Relaxed surfaces of Li8Al (I4/mmm)

Miller indices refer to the conventional cell with roughly a = 8.8 Å, c = 4.4 Å. A slab's termination, or an adsorbate's site, needn't be the most stable one. Unless it was free, the lattice is the bulk crystal's, which may come from another functional.

A (110) slab (3 Al and 24 Li atoms), relaxed in r2SCAN:
27
Lattice="4.4456 0 0 2.2228 6.2029 0 0 0 30.4942" pbc="T T F"
Li 4.446 1.988 6.925
Li 2.223 4.215 6.925
Li 2.223 0 7.103
Al 0 0 8.946
Li 2.223 2.034 8.987
Li 4.446 4.169 8.987
Li 2.223 0 10.921
Li 4.446 1.987 11.061
Li 2.223 4.216 11.061
Li 2.223 1.991 13.201
Li 4.446 4.212 13.201
Li 0 0 13.31
Al 2.223 0 15.247
Li 4.446 2.012 15.247
Li 2.223 4.191 15.247
Li 0 0 17.185
Li 2.223 1.991 17.294
Li 4.446 4.212 17.294
Li 4.446 1.987 19.433
Li 2.223 4.216 19.433
Li 2.223 0 19.573
Al 0 0 21.548
Li 2.223 2.034 21.507
Li 4.446 4.169 21.507
Li 2.223 0 23.391
Li 4.446 1.988 23.569
Li 2.223 4.215 23.569

A (210) slab (6 Al and 48 Li atoms), relaxed in r2SCAN with the first 24 atoms held:
54
Lattice="4.4456 0 0 0 19.6153 0 0 0 27.6073" pbc="T T F"
Li 2.223 16.38 11.448
Li 2.223 3.337 11.549
Li 2.223 9.899 11.485
Li 0 14.317 12.135
Li 0 1.274 12.237
Li 0 7.754 12.2
Li 2.223 12.392 12.731
Al 2.223 5.885 12.823
Li 2.223 18.992 12.915
Li 0 4.015 13.446
Li 0 10.495 13.409
Li 0 17.068 13.511
Li 2.223 8.432 14.097
Li 2.223 1.87 14.161
Li 2.223 15.005 14.198
Li 0 6.508 14.693
Al 0 0 14.784
Li 0 13.107 14.876
Li 2.223 4.611 15.371
Li 2.223 17.746 15.408
Li 2.223 11.183 15.472
Li 0 2.548 16.058
Li 0 15.601 16.123
Li 0 9.12 16.16
Li 0 16.756 6.939
Li 2.223 14.869 7.505
Li 0 12.868 8.177
Li 0 19.268 8.166
Al 2.223 17.415 8.791
Li 2.223 11.147 9.024
Li 0 15.597 9.443
Li 0 2.573 9.531
Li 0 9.211 9.553
Li 2.223 0.417 10.117
Li 2.223 7.055 10.204
Li 2.223 13.666 10.184
Li 0 18.16 10.686
Al 0 11.782 10.801
Li 0 5.29 11.036
Li 2.223 0.595 16.571
Al 2.223 13.718 16.806
Li 2.223 7.34 16.922
Li 0 11.834 17.424
Li 0 18.445 17.403
Li 0 5.468 17.49
Li 2.223 3.312 18.076
Li 2.223 16.289 18.054
Li 2.223 9.903 18.164
Li 0 14.353 18.583
Al 0 8.085 18.817
Li 2.223 6.232 19.441
Li 2.223 12.632 19.43
Li 0 10.631 20.102
Li 2.223 8.744 20.669

A (310) slab (4 Al and 32 Li atoms), relaxed in r2SCAN with the first 18 atoms held:
36
Lattice="4.4456 0 0 2.2228 13.8701 0 0 0 25.9079" pbc="T T F"
Li 2.223 11.978 10.556
Li 2.223 2.846 10.666
Li 4.446 7.311 10.685
Li 4.446 10.195 11.495
Li 4.446 0.901 11.639
Al 2.223 5.548 11.567
Li 4.446 3.785 12.448
Li 2.223 8.25 12.468
Li 4.446 12.989 12.578
Li 4.446 6.429 13.33
Li 2.223 11.168 13.44
Li 2.223 1.763 13.459
Al 0 0 14.341
Li 2.223 4.647 14.269
Li 4.446 9.223 14.413
Li 4.446 2.702 15.242
Li 4.446 12.107 15.222
Li 2.223 7.441 15.352
Li 2.223 9.982 7.009
Li 4.446 8.174 7.89
Li 2.223 12.653 7.867
Al 4.446 10.911 8.745
Li 4.446 1.868 8.752
Li 2.223 6.164 8.762
Li 2.223 9.19 9.652
Li 4.446 13.693 9.653
Li 4.446 4.695 9.921
Li 2.223 0.853 15.987
Li 4.446 5.725 16.255
Li 2.223 10.229 16.256
Li 2.223 13.255 17.146
Li 2.223 3.68 17.156
Al 4.446 8.507 17.163
Li 2.223 6.765 18.041
Li 4.446 11.244 18.018
Li 2.223 9.436 18.899

A (100) slab (3 Al and 24 Li atoms), relaxed in r2SCAN:
27
Lattice="4.4456 0 0 0 8.7722 0 0 0 25.9076" pbc="T T F"
Li 0 0 7.147
Li 0 3.023 7.212
Li 0 5.749 7.212
Li 2.223 1.552 8.597
Al 2.223 4.386 8.607
Li 2.223 7.22 8.597
Li 0 2.983 9.959
Li 0 5.789 9.959
Li 0 0 10.092
Li 2.223 4.386 11.445
Li 2.223 1.395 11.557
Li 2.223 7.377 11.557
Al 0 0 12.954
Li 0 2.839 12.954
Li 0 5.933 12.954
Li 2.223 1.395 14.35
Li 2.223 7.377 14.35
Li 2.223 4.386 14.462
Li 0 0 15.816
Li 0 2.983 15.949
Li 0 5.789 15.949
Li 2.223 1.552 17.311
Al 2.223 4.386 17.3
Li 2.223 7.22 17.311
Li 0 3.023 18.696
Li 0 5.749 18.696
Li 0 0 18.76
